Relaxed structures from a DFT study of cyclo[C(C(C)(CH2))CHCC(C)CHCH] adsorbed on Ru(10-11)

They can include metastable forms and reference structures, such as a clean host or a free molecule. Learned potentials proposed many of the starting structures, and made any amorphous part.

A slab (C10H5Ru96), relaxed in rev-vdW-DF2 with the first 48 atoms held:
111
Lattice="12.7002 0 0 -2.2867 12.4927 0 0 0 22.5" pbc="T T F"
Ru -0.196 1.928 6
Ru 6.154 1.928 6
Ru 1.54 4.01 6
Ru 7.89 4.01 6
Ru 3.275 6.092 6
Ru 9.625 6.092 6
Ru -1.339 8.174 6
Ru 5.011 8.174 6
Ru 0.396 10.256 6
Ru 6.746 10.256 6
Ru 2.132 12.338 6
Ru 8.482 12.338 6
Ru 2.401 1.528 6.343
Ru 8.751 1.528 6.343
Ru 4.136 3.61 6.343
Ru 10.486 3.61 6.343
Ru -0.478 5.692 6.343
Ru 5.872 5.692 6.343
Ru 1.257 7.774 6.343
Ru 7.607 7.774 6.343
Ru 2.993 9.856 6.343
Ru 9.343 9.856 6.343
Ru -1.622 11.938 6.343
Ru 4.728 11.938 6.343
Ru 4.419 1.61 8.058
Ru 10.769 1.61 8.058
Ru -0.196 3.692 8.058
Ru 6.154 3.692 8.058
Ru 1.54 5.774 8.058
Ru 7.89 5.774 8.058
Ru 3.275 7.856 8.058
Ru 9.625 7.856 8.058
Ru -1.339 9.939 8.058
Ru 5.011 9.939 8.058
Ru 0.396 12.021 8.058
Ru 6.746 12.021 8.058
Ru 0.665 1.21 8.401
Ru 7.015 1.21 8.401
Ru 2.401 3.292 8.401
Ru 8.751 3.292 8.401
Ru 4.136 5.374 8.401
Ru 10.486 5.374 8.401
Ru -0.478 7.456 8.401
Ru 5.872 7.456 8.401
Ru 1.257 9.539 8.401
Ru 7.607 9.539 8.401
Ru 2.993 11.621 8.401
Ru 9.343 11.621 8.401
Ru -0.204 5.454 10.149
Ru 7.865 7.553 10.125
Ru 3.296 9.633 10.131
Ru 9.608 9.633 10.139
Ru -1.369 11.713 10.11
Ru 5.017 11.71 10.128
Ru 2.675 1.292 10.154
Ru 9.024 1.304 10.153
Ru 4.406 3.389 10.153
Ru 10.761 3.388 10.165
Ru 6.133 5.469 10.151
Ru 1.542 7.527 10.163
Ru 5.273 0.9 10.481
Ru 11.632 0.908 10.488
Ru 0.65 2.992 10.475
Ru 7.003 2.981 10.484
Ru 2.381 5.052 10.479
Ru 8.75 5.064 10.491
Ru 10.472 7.136 10.476
Ru 4.11 7.161 10.479
Ru -0.505 9.227 10.469
Ru 5.869 9.243 10.468
Ru 1.242 11.315 10.485
Ru 7.613 11.315 10.483
Ru 0.989 0.917 12.147
Ru 7.32 0.958 12.142
Ru 2.712 3.035 12.141
Ru 9.041 3.024 12.145
Ru -0.172 7.205 12.096
Ru 6.136 7.202 12.139
Ru 1.545 9.26 12.095
Ru 7.901 9.301 12.129
Ru 9.691 11.354 12.14
Ru 4.41 5.144 12.156
Ru 3.31 11.418 12.205
Ru 10.796 5.106 12.255
Ru 3.546 0.611 12.427
Ru 9.893 0.579 12.421
Ru 11.635 2.599 12.426
Ru 5.266 2.665 12.431
Ru 0.726 4.672 12.416
Ru 6.981 4.737 12.417
Ru 5.919 11.026 12.416
Ru 8.626 6.756 12.469
Ru 4.199 8.913 12.466
Ru 2.41 6.788 12.624
Ru 10.527 8.856 12.601
Ru -0.428 11.011 12.567
C 10.262 7.036 13.468
C 2.902 10.038 13.556
C 0.442 9.698 13.921
C 11.347 6.391 14.162
C -0.627 8.726 14.198
C 1.825 9.323 14.208
C -0.207 7.292 14.255
C 11.273 4.97 14.414
C 1.158 6.925 14.617
C 2.158 7.928 14.625
H -0.537 4.484 14.837
H 10.339 4.593 14.84
H -1.367 9.032 14.967
H 1.338 5.988 15.154
H 3.079 7.774 15.193

A slab (C10H5Ru96), relaxed in rev-vdW-DF2 with the first 48 atoms held:
111
Lattice="12.7002 0 0 -2.2867 12.4927 0 0 0 22.5" pbc="T T F"
Ru -0.196 1.928 6
Ru 6.154 1.928 6
Ru 1.54 4.01 6
Ru 7.89 4.01 6
Ru 3.275 6.092 6
Ru 9.625 6.092 6
Ru -1.339 8.174 6
Ru 5.011 8.174 6
Ru 0.396 10.256 6
Ru 6.746 10.256 6
Ru 2.132 12.338 6
Ru 8.482 12.338 6
Ru 2.401 1.528 6.343
Ru 8.751 1.528 6.343
Ru 4.136 3.61 6.343
Ru 10.486 3.61 6.343
Ru -0.478 5.692 6.343
Ru 5.872 5.692 6.343
Ru 1.257 7.774 6.343
Ru 7.607 7.774 6.343
Ru 2.993 9.856 6.343
Ru 9.343 9.856 6.343
Ru -1.622 11.938 6.343
Ru 4.728 11.938 6.343
Ru 4.419 1.61 8.058
Ru 10.769 1.61 8.058
Ru -0.196 3.692 8.058
Ru 6.154 3.692 8.058
Ru 1.54 5.774 8.058
Ru 7.89 5.774 8.058
Ru 3.275 7.856 8.058
Ru 9.625 7.856 8.058
Ru -1.339 9.939 8.058
Ru 5.011 9.939 8.058
Ru 0.396 12.021 8.058
Ru 6.746 12.021 8.058
Ru 0.665 1.21 8.401
Ru 7.015 1.21 8.401
Ru 2.401 3.292 8.401
Ru 8.751 3.292 8.401
Ru 4.136 5.374 8.401
Ru 10.486 5.374 8.401
Ru -0.478 7.456 8.401
Ru 5.872 7.456 8.401
Ru 1.257 9.539 8.401
Ru 7.607 9.539 8.401
Ru 2.993 11.621 8.401
Ru 9.343 11.621 8.401
Ru 2.674 1.282 10.125
Ru 9.031 1.309 10.146
Ru 4.41 3.338 10.131
Ru 1.534 7.553 10.137
Ru 3.256 9.642 10.143
Ru 9.625 9.621 10.136
Ru 5 11.718 10.123
Ru 10.756 3.386 10.152
Ru -0.204 5.472 10.155
Ru 6.163 5.469 10.164
Ru 7.888 7.55 10.169
Ru -1.356 11.701 10.152
Ru 5.264 0.87 10.456
Ru 11.628 0.903 10.477
Ru 0.656 2.986 10.48
Ru 6.995 2.995 10.477
Ru 2.384 5.059 10.478
Ru 8.752 5.071 10.474
Ru 4.124 7.172 10.495
Ru 10.465 7.156 10.48
Ru -0.479 9.211 10.48
Ru 5.862 9.222 10.481
Ru 1.247 11.302 10.486
Ru 7.602 11.302 10.473
Ru 0.956 0.95 12.137
Ru 7.333 0.987 12.125
Ru 4.415 5.109 12.056
Ru 10.787 5.134 12.144
Ru -0.131 7.198 12.146
Ru 1.546 9.264 12.128
Ru 3.289 11.401 12.141
Ru 9.649 11.361 12.15
Ru 2.665 2.991 12.201
Ru 9.043 3.063 12.15
Ru 6.17 7.203 12.178
Ru 7.866 9.282 12.269
Ru 3.507 0.513 12.417
Ru 9.918 0.627 12.422
Ru 11.632 2.682 12.431
Ru 0.628 4.739 12.424
Ru 8.804 6.806 12.439
Ru 10.46 8.897 12.422
Ru -0.5 10.976 12.422
Ru 5.991 11.129 12.432
Ru 5.298 2.572 12.452
Ru 7.018 4.688 12.52
Ru 2.416 6.785 12.632
Ru 4.173 8.939 12.586
C 4.001 3.615 13.544
C 6.173 9.443 13.465
C 5.652 5.391 13.955
C 4.301 4.878 14.173
C 5.919 6.775 14.279
C 5.117 9.106 14.434
C 4.795 7.691 14.482
C 3.208 5.779 14.579
C 4.042 10.059 14.564
H 4.303 11.121 14.609
C 3.452 7.169 14.704
H 6.863 7.034 14.768
H 2.322 5.334 15.038
H 2.724 7.792 15.227
H 3.163 9.79 15.151

A slab (C10H5Ru96), relaxed in rev-vdW-DF2 with the first 48 atoms held:
111
Lattice="12.7002 0 0 -2.2867 12.4927 0 0 0 22.5" pbc="T T F"
Ru -0.196 1.928 6
Ru 6.154 1.928 6
Ru 1.54 4.01 6
Ru 7.89 4.01 6
Ru 3.275 6.092 6
Ru 9.625 6.092 6
Ru -1.339 8.174 6
Ru 5.011 8.174 6
Ru 0.396 10.256 6
Ru 6.746 10.256 6
Ru 2.132 12.338 6
Ru 8.482 12.338 6
Ru 2.401 1.528 6.343
Ru 8.751 1.528 6.343
Ru 4.136 3.61 6.343
Ru 10.486 3.61 6.343
Ru -0.478 5.692 6.343
Ru 5.872 5.692 6.343
Ru 1.257 7.774 6.343
Ru 7.607 7.774 6.343
Ru 2.993 9.856 6.343
Ru 9.343 9.856 6.343
Ru -1.622 11.938 6.343
Ru 4.728 11.938 6.343
Ru 4.419 1.61 8.058
Ru 10.769 1.61 8.058
Ru -0.196 3.692 8.058
Ru 6.154 3.692 8.058
Ru 1.54 5.774 8.058
Ru 7.89 5.774 8.058
Ru 3.275 7.856 8.058
Ru 9.625 7.856 8.058
Ru -1.339 9.939 8.058
Ru 5.011 9.939 8.058
Ru 0.396 12.021 8.058
Ru 6.746 12.021 8.058
Ru 0.665 1.21 8.401
Ru 7.015 1.21 8.401
Ru 2.401 3.292 8.401
Ru 8.751 3.292 8.401
Ru 4.136 5.374 8.401
Ru 10.486 5.374 8.401
Ru -0.478 7.456 8.401
Ru 5.872 7.456 8.401
Ru 1.257 9.539 8.401
Ru 7.607 9.539 8.401
Ru 2.993 11.621 8.401
Ru 9.343 11.621 8.401
Ru 4.416 3.381 10.14
Ru -0.207 5.435 10.116
Ru 6.145 5.459 10.148
Ru 7.869 7.557 10.136
Ru 3.277 9.62 10.124
Ru 9.615 9.636 10.128
Ru -1.354 11.713 10.127
Ru 2.675 1.29 10.177
Ru 9.02 1.307 10.156
Ru 10.753 3.393 10.188
Ru 1.557 7.546 10.154
Ru 5 11.71 10.151
Ru 4.153 7.156 10.444
Ru -0.487 9.242 10.442
Ru 5.266 0.897 10.48
Ru 11.628 0.906 10.5
Ru 0.65 2.983 10.461
Ru 6.999 2.976 10.481
Ru 2.397 5.072 10.481
Ru 8.76 5.059 10.51
Ru 10.489 7.112 10.47
Ru 5.861 9.233 10.483
Ru 1.229 11.302 10.489
Ru 7.598 11.322 10.486
Ru 7.304 0.956 12.143
Ru 4.434 5.149 12.143
Ru -0.182 7.214 12.077
Ru 6.158 7.214 12.137
Ru 7.903 9.301 12.142
Ru 3.291 11.361 12.134
Ru 9.638 11.37 12.143
Ru 1.006 0.941 12.222
Ru 2.705 2.998 12.207
Ru 8.986 3.024 12.161
Ru 10.761 5.164 12.241
Ru 1.511 9.322 12.194
Ru 3.582 0.548 12.443
Ru 9.863 0.554 12.42
Ru 5.267 2.673 12.424
Ru 6.989 4.752 12.43
Ru 8.705 6.861 12.402
Ru 4.104 8.917 12.41
Ru 10.461 8.917 12.442
Ru 5.846 10.985 12.431
Ru 11.6 2.571 12.521
Ru 0.719 4.7 12.459
Ru 2.453 6.876 12.516
Ru -0.482 10.958 12.521
C 0.88 2.75 13.353
C -0.237 8.888 13.36
C 1.093 6.812 14.038
C -0.133 7.604 14.14
C -0.056 3.18 14.404
C 11.348 6.833 14.422
C -0.108 4.674 14.504
C 1.12 5.422 14.492
C 11.325 5.408 14.494
H 10.43 7.382 14.663
C 11.579 2.328 14.781
H 11.781 1.263 14.916
H 10.435 4.932 14.916
H 2.045 4.998 14.885
H 10.741 2.732 15.353
